Relaxed structures from a DFT study of one Mo atom on free-standing pristine monolayer 1H-MoS2, at 2% biaxial tension

They can include metastable forms and reference structures, such as a clean host or a free molecule. Learned potentials proposed many of the starting structures, and made any amorphous part.

A slab (Mo28S54, net moment 2 μB), relaxed in r2SCAN+rVV10:
82
Lattice="14.5613 8.407 0 -14.5613 8.407 0 0 0 17" pbc="T T F"
S 3.248 3.744 6.336
S -8.084 6.538 6.344
S 4.86 6.547 6.329
S 8.099 6.545 6.342
S 1.623 6.557 6.335
S -9.69 9.338 6.335
S -6.459 9.334 6.333
S -3.227 9.341 6.342
S 0.001 9.347 6.344
S 6.474 9.347 6.336
S 3.236 9.356 6.333
S -8.08 12.145 6.329
S -4.848 12.143 6.336
S 4.857 12.152 6.342
S -6.46 3.741 6.357
S -3.232 3.713 6.405
S -0.002 3.763 6.385
S -4.844 6.527 6.357
S -1.622 6.534 6.359
S 11.339 6.552 6.384
S -12.923 9.327 6.385
S 9.725 9.346 6.384
S -1.608 12.152 6.357
S 1.612 12.158 6.357
S 3.228 14.945 6.359
S -0.019 14.961 6.405
S -1.587 0.953 6.507
Mo 0.085 1.918 7.913
Mo -8.087 4.673 7.884
Mo -4.856 4.673 7.913
Mo -1.634 4.691 7.919
Mo 1.652 4.707 7.882
Mo 4.868 4.679 7.868
Mo -9.697 7.474 7.883
Mo -6.466 7.474 7.88
Mo -3.233 7.482 7.889
Mo 0.006 7.482 7.882
Mo 3.244 7.489 7.868
Mo 6.471 7.476 7.871
Mo 9.694 7.465 7.906
Mo -11.278 10.288 7.882
Mo -8.072 10.275 7.868
Mo -4.85 10.274 7.872
Mo -1.615 10.278 7.884
Mo 1.621 10.281 7.88
Mo 4.854 10.28 7.872
Mo 8.073 10.277 7.889
Mo -6.47 13.077 7.871
Mo -3.244 13.063 7.889
Mo 0 13.076 7.914
Mo 3.245 13.076 7.889
Mo 1.627 15.856 7.92
Mo 11.288 10.272 7.977
Mo -1.64 15.85 7.977
S 3.267 3.755 9.41
S -11.296 6.524 9.433
S -8.082 6.541 9.418
S 4.859 6.546 9.404
S 8.069 6.527 9.42
S -4.856 6.554 9.429
S -1.616 6.573 9.433
S 1.639 6.571 9.415
S -9.67 9.344 9.415
S -6.463 9.343 9.41
S 0.006 9.347 9.418
S 3.242 9.349 9.411
S 6.454 9.338 9.414
S -3.237 9.351 9.419
S -8.081 12.144 9.404
S -4.866 12.131 9.414
S -1.624 12.131 9.432
S 1.63 12.135 9.43
S 4.862 12.138 9.419
S 8.075 12.145 9.431
S -3.248 3.76 9.473
S 0.035 3.821 9.474
S -12.854 9.33 9.473
S 9.629 9.33 9.454
S -3.286 14.884 9.454
S 0.014 14.924 9.474
S 12.587 9.136 9.773
Mo -0.171 1.771 10.671

A slab (Mo28S54, net moment 2 μB), relaxed in r2SCAN+rVV10:
82
Lattice="14.5613 8.407 0 -14.5613 8.407 0 0 0 17" pbc="T T F"
S -6.484 3.743 6.205
S -3.247 3.743 6.213
S 0 3.721 6.242
S 3.242 3.743 6.216
S 6.481 3.741 6.207
S -11.343 6.548 6.24
S -8.1 6.544 6.211
S -4.86 6.544 6.202
S -1.62 6.528 6.211
S 1.618 6.527 6.211
S 4.859 6.541 6.203
S 8.097 6.545 6.212
S 11.339 6.545 6.241
S -9.698 9.345 6.216
S -6.467 9.345 6.202
S -3.236 9.334 6.202
S 0.001 9.329 6.206
S 3.234 9.334 6.202
S 6.464 9.343 6.202
S 9.697 9.347 6.213
S -4.845 12.148 6.21
S -1.621 12.133 6.215
S 1.619 12.131 6.216
S 4.844 12.149 6.211
S -1.622 0.936 6.275
S -12.941 9.339 6.275
S 0.002 14.943 6.273
Mo -8.096 4.674 7.742
Mo -4.867 4.682 7.741
Mo 4.866 4.68 7.743
Mo 8.096 4.673 7.743
Mo -6.474 7.478 7.739
Mo -3.24 7.471 7.739
Mo 0 7.465 7.743
Mo 3.238 7.47 7.739
Mo 6.471 7.477 7.739
Mo -8.074 10.279 7.742
Mo -4.85 10.274 7.739
Mo -1.621 10.259 7.742
Mo 1.622 10.258 7.742
Mo 4.848 10.273 7.739
Mo 8.073 10.28 7.741
Mo -3.282 1.896 7.757
Mo 0.003 1.885 7.8
Mo 3.276 1.891 7.759
Mo -1.629 4.672 7.758
Mo 1.623 4.674 7.759
Mo -12.929 7.464 7.802
Mo -9.704 7.475 7.758
Mo 9.701 7.48 7.757
Mo -0.001 13.03 7.758
Mo -3.237 13.07 7.758
Mo 3.235 13.072 7.758
Mo -1.632 15.867 7.798
S -1.69 0.977 9.329
S -6.485 3.744 9.275
S 6.483 3.741 9.276
S -3.265 3.763 9.286
S -0.001 3.766 9.307
S 3.26 3.763 9.287
S -11.301 6.524 9.308
S -8.083 6.538 9.28
S -4.861 6.548 9.274
S -1.625 6.545 9.28
S 1.622 6.544 9.281
S 4.86 6.546 9.275
S 8.081 6.541 9.279
S 11.3 6.523 9.306
S -9.671 9.349 9.286
S -6.463 9.343 9.275
S -3.24 9.331 9.275
S 0.001 9.328 9.276
S 3.238 9.332 9.275
S 6.461 9.341 9.274
S -12.875 9.377 9.336
S 9.671 9.352 9.286
S -4.857 12.136 9.281
S -1.63 12.108 9.286
S 1.627 12.107 9.285
S 4.857 12.136 9.28
S 0.002 14.867 9.335
Mo -0.016 0.008 10.798

A slab (Mo28S54, net moment 4 μB), relaxed in r2SCAN+rVV10:
82
Lattice="14.5613 8.407 0 -14.5613 8.407 0 0 0 17" pbc="T T F"
S -3.248 3.718 6.217
S -8.102 6.521 6.212
S -4.866 6.52 6.207
S -1.627 6.523 6.217
S 1.616 6.5 6.244
S 4.862 6.522 6.215
S 8.099 6.523 6.207
S -9.723 9.325 6.244
S -6.481 9.325 6.213
S -3.244 9.321 6.203
S -0.002 9.306 6.212
S 3.236 9.307 6.213
S 6.476 9.323 6.203
S 9.716 9.323 6.212
S 12.959 9.328 6.242
S -8.081 12.126 6.215
S -4.848 12.123 6.203
S -1.619 12.114 6.203
S 1.615 12.109 6.207
S 4.852 12.113 6.203
S 8.083 12.124 6.203
S -3.228 14.929 6.212
S -0.003 14.911 6.217
S 3.237 14.912 6.217
S -0.004 3.712 6.277
S 3.238 3.716 6.278
S -12.948 9.316 6.277
Mo -4.872 4.652 7.743
Mo -6.48 7.453 7.744
Mo -3.25 7.46 7.743
Mo 6.483 7.462 7.743
Mo 9.712 7.453 7.744
Mo -1.622 10.249 7.74
Mo 1.616 10.244 7.744
Mo -4.855 10.256 7.74
Mo 4.856 10.25 7.74
Mo 8.089 10.257 7.74
Mo -0.006 13.038 7.743
Mo 3.237 13.038 7.743
Mo -6.457 13.06 7.743
Mo -3.232 13.053 7.74
Mo 6.466 13.053 7.74
Mo -0.016 1.837 7.805
Mo -1.661 4.671 7.76
Mo 1.613 4.665 7.802
Mo 4.899 4.674 7.759
Mo -9.709 7.442 7.76
Mo -0.007 7.454 7.76
Mo 3.244 7.452 7.76
Mo -11.314 10.241 7.802
Mo -8.084 10.26 7.759
Mo 11.32 10.255 7.759
Mo 1.617 15.808 7.76
Mo -1.619 15.852 7.759
S -3.275 3.723 9.287
S -0.071 3.751 9.338
S 3.307 3.756 9.333
S -8.088 6.508 9.282
S -4.867 6.521 9.277
S -1.645 6.544 9.287
S 1.616 6.546 9.309
S 4.881 6.542 9.288
S 8.101 6.523 9.277
S -12.948 9.238 9.338
S -9.683 9.302 9.308
S -6.464 9.32 9.281
S -3.244 9.326 9.276
S -0.007 9.324 9.282
S 3.241 9.325 9.281
S 6.476 9.327 9.276
S 9.698 9.318 9.281
S 12.917 9.304 9.31
S -8.054 12.132 9.288
S -4.844 12.121 9.276
S -1.622 12.111 9.276
S 1.615 12.107 9.277
S 4.856 12.11 9.276
S 8.079 12.123 9.276
S -3.241 14.916 9.281
S -0.012 14.886 9.287
S 3.246 14.887 9.288
Mo 1.628 2.784 10.797

A slab (Mo28S54, net moment 2 μB), relaxed in r2SCAN+rVV10:
82
Lattice="14.5613 8.407 0 -14.5613 8.407 0 0 0 17" pbc="T T F"
S -1.619 1.282 6.803
S 11.024 6.365 6.802
S 0.299 14.772 6.804
S 1.632 0.942 6.986
S -6.472 3.742 6.961
S 3.234 3.742 6.961
S 6.446 3.723 6.957
S -3.264 3.811 6.964
S 0.026 3.811 6.964
S -11.249 6.525 6.966
S -8.069 6.528 6.957
S 4.831 6.529 6.957
S 8.01 6.525 6.964
S -4.857 6.563 6.957
S -1.619 6.567 6.957
S 1.619 6.563 6.957
S -9.704 9.337 6.961
S -6.493 9.327 6.956
S -3.242 9.339 6.96
S 0.005 9.339 6.961
S 3.255 9.328 6.957
S 6.466 9.338 6.961
S 9.692 9.35 6.985
S -4.906 12.083 6.964
S -1.619 12.126 6.985
S 1.668 12.083 6.965
S 4.876 12.13 6.959
Mo 12.942 7.473 7.417
Mo 3.245 1.874 8.5
Mo -3.267 1.958 8.5
Mo 0.03 1.958 8.5
Mo 8.046 4.646 8.499
Mo -8.079 4.666 8.5
Mo -4.869 4.712 8.499
Mo -1.619 4.719 8.499
Mo 1.631 4.712 8.499
Mo 4.841 4.666 8.499
Mo -12.852 7.455 8.501
Mo -9.666 7.464 8.5
Mo -6.473 7.473 8.499
Mo -3.239 7.486 8.499
Mo 0.001 7.486 8.499
Mo 3.235 7.473 8.499
Mo 6.428 7.465 8.499
Mo 9.614 7.455 8.499
Mo -4.884 10.243 8.499
Mo 1.645 10.243 8.5
Mo -8.101 10.268 8.499
Mo -1.619 10.264 8.499
Mo 4.863 10.268 8.5
Mo 8.079 10.281 8.5
Mo -3.299 13.006 8.499
Mo 0.061 13.006 8.5
Mo 3.277 13.053 8.501
Mo 12.942 7.474 9.586
S 1.632 0.943 10.015
S -6.471 3.742 10.038
S 3.234 3.742 10.038
S 6.447 3.723 10.041
S -3.264 3.811 10.034
S 0.026 3.811 10.034
S -11.248 6.525 10.035
S -8.069 6.529 10.042
S 4.831 6.528 10.042
S 8.011 6.525 10.034
S -4.857 6.563 10.042
S -1.619 6.567 10.041
S 1.619 6.563 10.042
S -9.704 9.338 10.038
S -6.493 9.328 10.042
S -3.243 9.339 10.038
S 0.004 9.339 10.038
S 3.254 9.327 10.042
S 6.466 9.337 10.038
S 9.692 9.349 10.014
S -4.906 12.083 10.034
S -1.62 12.126 10.014
S 1.667 12.082 10.035
S 4.877 12.129 10.042
S -1.619 1.283 10.197
S 11.023 6.365 10.197
S 0.299 14.771 10.198

A slab (Mo28S54), relaxed in r2SCAN+rVV10:
82
Lattice="14.5613 8.407 0 -14.5613 8.407 0 0 0 17" pbc="T T F"
S 11.122 6.422 6.673
S -4.889 6.603 6.836
S -1.635 6.58 6.847
S -0.005 9.321 6.84
S 3.273 9.279 6.836
S 4.881 12.108 6.847
S 8.069 12.15 6.84
S -1.645 1.17 6.885
S 6.44 3.719 6.92
S -3.271 3.824 6.866
S -0.012 3.776 6.93
S 1.625 6.514 6.88
S 4.855 6.472 6.889
S 8.066 6.525 6.87
S -8.108 6.558 6.88
S 6.48 9.299 6.852
S -6.53 9.376 6.889
S -3.268 9.37 6.852
S 9.701 9.387 6.858
S -4.878 12.131 6.87
S -1.582 12.116 6.858
S 1.676 12.07 6.866
S 0.191 14.805 6.885
S 3.264 14.916 6.93
S 3.201 3.648 6.969
S -9.802 9.356 6.969
S 1.487 0.859 7.14
Mo 12.919 7.46 7.866
Mo -3.318 1.998 8.444
Mo -4.902 4.745 8.37
Mo 8.087 4.67 8.424
Mo -1.647 4.765 8.419
Mo 3.253 7.444 8.405
Mo 6.469 7.447 8.411
Mo -6.488 7.503 8.405
Mo -3.259 7.513 8.382
Mo -0.009 7.481 8.39
Mo 9.708 7.508 8.363
Mo 1.658 10.197 8.37
Mo 4.876 10.236 8.382
Mo -4.878 10.287 8.411
Mo -1.625 10.263 8.387
Mo 8.075 10.276 8.387
Mo 0.071 12.942 8.444
Mo 3.302 13.006 8.419
Mo -3.206 13.062 8.363
Mo 6.474 13.066 8.39
Mo 4.836 4.64 8.468
Mo 1.61 4.691 8.458
Mo -9.694 7.456 8.458
Mo -8.126 10.276 8.468
Mo 3.158 1.824 8.553
Mo -0.14 2.05 8.615
Mo 1.705 15.668 8.615
S 11.585 6.689 9.72
S -6.479 3.745 9.918
S -3.337 3.901 9.931
S -4.875 6.589 9.926
S -1.648 6.618 9.94
S 8.129 6.555 9.93
Mo 13.759 7.944 9.946
S 0.003 9.331 9.918
S 3.268 9.299 9.926
S 6.478 9.322 9.933
S -3.249 9.357 9.933
S 9.676 9.358 9.932
S 1.709 11.974 9.931
S -1.62 12.109 9.932
S 4.907 12.078 9.94
S -4.821 12.17 9.93
S 3.204 3.731 10.027
S 6.48 3.742 9.992
S -0.027 3.942 10.032
S -8.055 6.518 9.952
S 4.857 6.528 9.967
S 1.617 6.58 9.952
S -9.728 9.317 10.027
S -6.48 9.351 9.967
S 3.4 14.82 10.032
S 1.407 0.813 10.143
S -1.797 1.583 10.327
S 0.472 14.467 10.327

A slab (Mo28S54), relaxed in r2SCAN+rVV10:
82
Lattice="14.5613 8.407 0 -14.5613 8.407 0 0 0 17" pbc="T T F"
S 10.832 6.255 6.608
S 7.907 6.479 6.908
S 9.71 9.387 6.915
S -4.998 12.017 6.908
S -1.578 12.125 6.915
S -6.465 3.745 6.957
S 6.381 3.685 7.012
S -3.227 3.814 6.989
S 0.028 3.842 7.036
S -11.221 6.512 7.036
S -8.073 6.535 7.009
S 4.799 6.491 6.999
S -4.86 6.571 6.966
S -1.616 6.586 6.978
S 1.622 6.557 7.009
S -6.541 9.32 6.999
S -3.265 9.346 6.952
S 0.009 9.345 6.958
S 3.26 9.321 6.966
S 6.46 9.315 6.952
S 1.688 12.114 6.989
S 4.895 12.123 6.977
S -1.541 1.126 7.132
S 3.197 3.687 7.089
S -9.771 9.335 7.089
S 0.203 14.918 7.132
S 1.561 0.903 7.245
Mo 12.595 7.273 7.697
Mo 9.587 7.427 8.335
Mo -3.337 12.998 8.335
Mo -3.261 1.964 8.53
Mo 8.026 4.635 8.488
Mo -4.864 4.714 8.501
Mo 6.423 7.449 8.504
Mo -6.461 7.47 8.533
Mo -3.243 7.508 8.505
Mo -0.005 7.514 8.522
Mo 3.237 7.485 8.533
Mo -4.9 10.247 8.504
Mo 1.649 10.246 8.501
Mo -1.631 10.286 8.468
Mo 4.879 10.253 8.505
Mo 8.091 10.26 8.468
Mo 0.069 13.01 8.53
Mo 6.504 13.054 8.522
Mo 1.622 4.742 8.596
Mo 4.821 4.656 8.579
Mo -1.613 4.77 8.553
Mo -9.645 7.443 8.596
Mo -8.12 10.256 8.579
Mo 3.323 13.034 8.552
Mo 3.21 1.854 8.672
Mo -0.02 2.147 8.726
Mo 1.849 15.724 8.725
Mo 13.824 7.983 9.443
S 11.435 6.603 9.658
S -3.287 3.837 10.049
S 8.087 6.527 9.99
S 6.495 9.323 10.031
S 9.699 9.279 9.962
S -3.241 9.372 10.031
S -0.017 9.382 10.034
S -4.867 12.149 9.99
S 1.678 12.051 10.049
S 8.116 12.11 10.034
S -1.677 12.169 9.962
S 6.466 3.734 10.092
S -8.011 6.496 10.091
S 4.841 6.548 10.084
S -4.84 6.562 10.055
S -1.637 6.631 10.07
S 1.619 6.63 10.092
S -6.471 9.328 10.083
S 3.262 9.344 10.055
S 4.923 12.083 10.07
S 1.546 0.894 10.213
S 3.223 3.764 10.156
S 0.004 3.994 10.198
S -11.102 6.416 10.198
S -9.691 9.318 10.156
S -1.684 1.456 10.392
S 0.418 14.63 10.392

A slab (Mo28S54, net moment 2 μB), relaxed in r2SCAN+rVV10:
82
Lattice="14.5613 8.407 0 -14.5613 8.407 0 0 0 17" pbc="T T F"
S 0.002 14.232 6.321
S -1.595 0.952 7.443
S 1.599 0.954 7.444
S -3.262 9.323 7.448
S -0.002 9.326 7.431
S 3.26 9.324 7.448
S -1.747 12.073 7.37
S 1.744 12.073 7.369
S -6.454 3.731 7.489
S -3.247 3.739 7.487
S 3.246 3.742 7.487
S 6.452 3.731 7.49
S 0 3.788 7.467
S -8.011 6.529 7.491
S -4.833 6.538 7.479
S -1.619 6.539 7.466
S 1.617 6.541 7.465
S 4.831 6.54 7.479
S 8.007 6.529 7.491
S -11.168 6.574 7.493
S 11.162 6.57 7.49
S -9.664 9.32 7.525
S -6.474 9.335 7.485
S 6.472 9.336 7.485
S 9.663 9.319 7.524
S -4.918 12.139 7.467
S 4.914 12.141 7.467
Mo -0.004 15.895 7.754
Mo -0.001 13.034 8.697
Mo -3.267 1.887 9.033
Mo 3.267 1.891 9.034
Mo 0.004 1.969 9.012
Mo -8.046 4.669 9.03
Mo -4.846 4.681 9.024
Mo -1.619 4.686 9.015
Mo 1.618 4.689 9.016
Mo 4.845 4.683 9.024
Mo 8.043 4.668 9.03
Mo -6.424 7.47 9.033
Mo -3.221 7.478 9.007
Mo -0.001 7.481 8.993
Mo 3.219 7.48 9.007
Mo 6.421 7.471 9.033
Mo -8.072 10.28 9.037
Mo -4.861 10.269 9.004
Mo -1.637 10.274 8.954
Mo 1.634 10.275 8.954
Mo 4.858 10.27 9.004
Mo 8.071 10.28 9.036
Mo -3.297 13.081 8.977
Mo 3.292 13.082 8.976
Mo -9.571 7.433 9.073
Mo 9.568 7.432 9.072
Mo -12.508 7.603 9.162
Mo 12.502 7.595 9.159
S -0.002 15.055 9.981
S -1.555 12.204 10.395
S 1.551 12.205 10.395
S -1.607 6.559 10.546
S 1.605 6.56 10.547
S -3.216 9.362 10.53
S -0.001 9.376 10.501
S 3.213 9.363 10.529
S -4.866 12.125 10.535
S 4.862 12.127 10.535
S -1.649 1.058 10.597
S 1.652 1.064 10.602
S -6.454 3.736 10.572
S 6.452 3.737 10.573
S -3.248 3.752 10.562
S 0 3.789 10.567
S 3.247 3.756 10.562
S -7.979 6.51 10.602
S -4.809 6.546 10.565
S 4.807 6.548 10.565
S 7.976 6.511 10.601
S -9.667 9.347 10.579
S -6.445 9.347 10.565
S 6.443 9.348 10.565
S 9.667 9.346 10.578
S -11.138 6.435 10.678
S 11.133 6.432 10.679

A slab (Mo28S54), relaxed in r2SCAN+rVV10:
82
Lattice="14.5613 8.407 0 -14.5613 8.407 0 0 0 17" pbc="T T F"
S -0.001 4.034 6.859
S -11.068 6.39 6.856
S 11.068 6.391 6.86
S -1.63 0.945 6.979
S 1.63 0.941 6.978
S -6.432 3.713 6.961
S 6.43 3.713 6.962
S -3.228 3.757 6.968
S 3.225 3.757 6.967
S -7.993 6.5 6.952
S -4.822 6.541 6.955
S 4.82 6.541 6.956
S 7.992 6.5 6.954
S -1.635 6.642 6.952
S 1.632 6.641 6.953
S -9.695 9.323 6.967
S -6.487 9.312 6.955
S 6.485 9.311 6.955
S 9.693 9.322 6.968
S -3.256 9.368 6.954
S -0.001 9.387 6.96
S 3.254 9.367 6.954
S -4.937 12.079 6.953
S -1.642 12.141 6.967
S 1.64 12.14 6.965
S 4.935 12.078 6.952
S 0.003 14.932 6.979
Mo -0.002 0.001 8.501
Mo -3.276 1.89 8.501
Mo 3.272 1.891 8.5
Mo -0.004 2.43 8.501
Mo -8.031 4.636 8.498
Mo 8.029 4.636 8.5
Mo -4.83 4.679 8.499
Mo 4.827 4.679 8.5
Mo -1.63 4.804 8.5
Mo 1.628 4.803 8.5
Mo -12.458 7.195 8.498
Mo 12.457 7.191 8.503
Mo -9.588 7.415 8.498
Mo 9.586 7.416 8.501
Mo -6.427 7.453 8.498
Mo -3.243 7.523 8.498
Mo -0.001 7.542 8.499
Mo 3.24 7.523 8.499
Mo 6.424 7.452 8.5
Mo -8.095 10.249 8.499
Mo -4.896 10.245 8.499
Mo 4.893 10.245 8.498
Mo 8.093 10.248 8.5
Mo -1.64 10.293 8.498
Mo 1.637 10.293 8.498
Mo -3.347 13.002 8.5
Mo -0.001 13.033 8.499
Mo 3.344 13.002 8.498
S -6.433 3.714 10.037
S 6.431 3.713 10.038
S -3.228 3.758 10.032
S 3.226 3.757 10.033
S -7.993 6.5 10.045
S -4.822 6.542 10.043
S 4.82 6.542 10.043
S 7.99 6.5 10.047
S -1.635 6.643 10.045
S 1.632 6.643 10.045
S -12.93 9.345 10.022
S -9.694 9.322 10.031
S -6.486 9.311 10.043
S 6.484 9.312 10.043
S 9.691 9.323 10.033
S 12.926 9.344 10.024
S -3.255 9.368 10.042
S -0.001 9.387 10.036
S 3.253 9.368 10.042
S -4.937 12.078 10.046
S -1.642 12.14 10.031
S 1.64 12.14 10.03
S 4.934 12.079 10.044
S -0.002 14.93 10.021
S -0.002 4.035 10.142
S -11.069 6.389 10.139
S 11.066 6.388 10.144

A slab (Mo28S54), relaxed in r2SCAN+rVV10:
82
Lattice="14.5613 8.407 0 -14.5613 8.407 0 0 0 17" pbc="T T F"
S 12.461 9.267 6.641
S -12.39 9.094 6.758
S 11.155 6.495 6.889
S -3.25 9.385 6.928
S -0.026 9.357 6.934
S -1.649 12.199 6.909
S 1.608 12.154 6.911
S 3.398 14.814 6.93
S 0.012 15.141 6.88
S -3.309 3.808 6.953
S 6.403 3.75 7.039
S -8.023 6.492 6.963
S -1.644 6.548 6.966
S 1.57 6.534 6.998
S 4.788 6.474 7.048
S 7.996 6.522 7.007
S -4.866 6.556 6.961
S -9.538 9.295 6.988
S -6.44 9.35 6.977
S 3.211 9.317 6.974
S 6.417 9.282 7
S 9.556 9.341 6.962
S 4.878 12.072 6.961
S 8.056 12.106 6.982
S -4.922 12.161 6.974
S 3.139 3.697 7.143
S -0.034 3.471 7.352
Mo 0.042 0.997 7.526
Mo 12.753 7.473 8.345
Mo -12.716 7.386 8.445
Mo 11.17 10.356 8.445
Mo -0.01 13.144 8.411
Mo -4.905 4.686 8.509
Mo -9.597 7.399 8.514
Mo -6.447 7.47 8.511
Mo -3.253 7.532 8.481
Mo -0.041 7.518 8.507
Mo 3.179 7.48 8.544
Mo 9.635 7.468 8.507
Mo 4.828 10.237 8.521
Mo 8.016 10.244 8.536
Mo -8.017 10.27 8.546
Mo -4.841 10.297 8.499
Mo -1.634 10.329 8.452
Mo 1.583 10.299 8.467
Mo 3.262 13.004 8.478
Mo 6.474 13.041 8.512
Mo -3.28 13.105 8.473
Mo 4.784 4.63 8.609
Mo -1.777 4.743 8.565
Mo 8.042 4.671 8.551
Mo 6.405 7.444 8.565
Mo -11.134 10.107 8.591
Mo 1.513 4.812 8.667
Mo 0.778 2.237 9.475
S -1.412 1.079 9.639
S -0.032 15.036 9.877
S -4.844 6.566 10.037
S 11.293 6.567 10.016
S 9.675 9.342 10.047
S -3.217 9.398 10.018
S -0.042 9.41 10.009
S 3.174 9.374 10.045
S 4.849 12.095 10.045
S -4.852 12.159 10.044
S -1.604 12.215 9.97
S 1.557 12.18 9.982
S 3.349 14.807 10.04
S 3.073 3.623 10.139
S -3.342 3.743 10.06
S 6.452 3.725 10.11
S -8.023 6.486 10.062
S 4.779 6.523 10.109
S 8.052 6.537 10.083
S -1.7 6.646 10.052
S 1.559 6.685 10.125
S -9.51 9.248 10.101
S -6.401 9.336 10.062
S 6.415 9.315 10.09
S 8.059 12.126 10.059
S -12.455 8.976 10.286
S -0.183 4.154 10.359

A slab (Mo28S54, net moment 2 μB), relaxed in r2SCAN+rVV10:
82
Lattice="14.5613 8.407 0 -14.5613 8.407 0 0 0 17" pbc="T T F"
S -2.23 1.298 6.32
S -6.483 3.746 7.431
S -3.231 3.884 7.368
S -4.852 6.572 7.448
S -12.928 9.322 7.443
S 6.444 9.332 7.449
S 9.583 9.269 7.37
S 0.033 14.965 7.443
S 3.244 3.788 7.526
S 0.113 3.855 7.496
S -11.276 6.519 7.468
S -8.083 6.54 7.465
S 4.849 6.544 7.486
S 8.055 6.489 7.466
S -1.586 6.594 7.467
S 1.652 6.614 7.492
S -6.478 9.324 7.48
S -3.236 9.347 7.486
S -9.692 9.351 7.488
S 0.007 9.363 7.49
S 3.248 9.364 7.48
S -8.101 12.133 7.49
S -4.901 12.08 7.491
S -1.656 12.12 7.524
S 1.616 12.138 7.487
S 4.856 12.147 7.466
S -3.291 14.791 7.488
Mo 13.765 8.863 7.754
Mo -3.273 1.893 8.697
Mo -8.08 4.67 8.993
Mo -4.843 4.688 8.953
Mo -1.583 4.717 8.976
Mo 4.87 4.687 9.038
Mo -12.847 7.436 9.012
Mo 9.681 7.421 8.976
Mo -9.686 7.468 9.016
Mo -6.47 7.458 9.008
Mo -3.234 7.482 9.004
Mo 0.024 7.514 9.03
Mo 3.259 7.52 9.033
Mo 6.464 7.474 9.004
Mo -4.877 10.235 9.033
Mo -11.284 10.295 9.035
Mo -8.079 10.265 9.025
Mo -1.62 10.261 9.036
Mo 1.633 10.282 9.024
Mo 4.868 10.289 9.008
Mo 8.081 10.262 8.954
Mo -6.494 13.042 9.03
Mo 0.003 13.048 9.033
Mo 3.25 13.074 9.016
Mo 1.655 4.811 9.074
Mo -3.339 12.981 9.072
Mo 0.337 2.177 9.164
Mo -1.737 15.44 9.156
S -1.523 0.88 9.979
S -3.214 3.651 10.395
S 9.794 9.368 10.394
S -6.439 3.721 10.501
S -8.073 6.52 10.547
S -4.842 6.511 10.53
S 8.069 6.541 10.535
S -1.625 6.556 10.535
S 6.501 9.353 10.53
S 4.879 12.148 10.546
S 3.265 3.772 10.58
S -11.276 6.518 10.567
S 4.874 6.564 10.566
S 1.651 6.651 10.602
S -12.805 9.311 10.607
S -9.678 9.344 10.563
S -6.483 9.3 10.565
S -3.24 9.316 10.565
S 0.012 9.36 10.573
S 3.266 9.38 10.565
S -8.096 12.13 10.574
S -4.932 12.062 10.602
S -1.631 12.111 10.578
S 1.627 12.131 10.562
S 0.093 14.866 10.593
S 0.008 3.951 10.677
S 11.137 6.429 10.68

A slab (Mo28S54, net moment 2 μB), relaxed in r2SCAN+rVV10:
82
Lattice="14.5613 8.407 0 -14.5613 8.407 0 0 0 17" pbc="T T F"
S 12.607 9.533 5.893
Mo 13.634 8.937 7.645
S 1.526 0.911 7.898
S -3.174 3.676 7.934
S -8.083 6.532 7.913
S -4.832 6.517 7.923
S -1.611 6.529 7.949
S 4.854 6.531 7.939
S 8.097 6.531 7.949
S -9.717 9.346 7.927
S -6.462 9.333 7.926
S -3.232 9.338 7.94
S -0.002 9.332 7.937
S 3.243 9.331 7.927
S 6.498 9.327 7.922
S 9.788 9.311 7.934
S -8.086 12.143 7.937
S 1.605 12.142 7.928
S 4.859 12.134 7.913
S 8.117 12.123 7.911
S 3.228 14.946 7.928
S -0.03 15.029 7.899
S 0.003 3.73 8.009
S 3.222 3.75 7.957
S 1.617 6.527 7.956
S -4.847 12.144 7.956
S -1.64 12.142 7.957
S -3.232 14.94 8.009
Mo 6.486 13.065 9.444
Mo 3.225 1.872 9.47
Mo -4.829 4.637 9.454
Mo -1.617 4.67 9.498
Mo 1.624 4.682 9.523
Mo 4.856 4.664 9.479
Mo -9.706 7.468 9.452
Mo -6.463 7.455 9.453
Mo -3.232 7.466 9.471
Mo 0.003 7.474 9.486
Mo 3.241 7.473 9.476
Mo 6.475 7.466 9.471
Mo 9.705 7.465 9.498
Mo 11.427 10.212 9.458
Mo -8.087 10.266 9.46
Mo -4.855 10.264 9.476
Mo -1.614 10.27 9.48
Mo 1.623 10.271 9.461
Mo 4.87 10.27 9.453
Mo 8.127 10.264 9.453
Mo -6.475 13.068 9.485
Mo -3.247 13.06 9.523
Mo -0.012 13.079 9.471
Mo 3.237 13.072 9.452
Mo 1.615 15.877 9.481
Mo 0.067 1.922 9.615
Mo -1.634 15.788 9.617
S -3.223 3.681 10.995
S 3.253 3.72 11.027
S -8.083 6.524 10.983
S -4.849 6.509 10.992
S -1.627 6.55 11.021
S 4.859 6.537 11.012
S 8.072 6.534 11.021
S 1.629 6.564 11.032
S -9.705 9.338 10.992
S -6.475 9.317 10.998
S -3.236 9.331 11.012
S 0.011 9.345 11.012
S 3.252 9.35 10.999
S 6.496 9.345 10.992
S 9.758 9.351 10.995
S -8.091 12.125 11.012
S -4.875 12.115 11.032
S -1.6 12.131 11.027
S 1.618 12.136 10.993
S 4.866 12.139 10.983
S 8.107 12.129 10.982
S 3.251 14.933 10.993
S -0.016 3.82 11.107
S 11.241 6.504 11.107
S -12.883 9.314 11.057
S 12.977 9.317 11.059
S 0.05 14.9 11.059
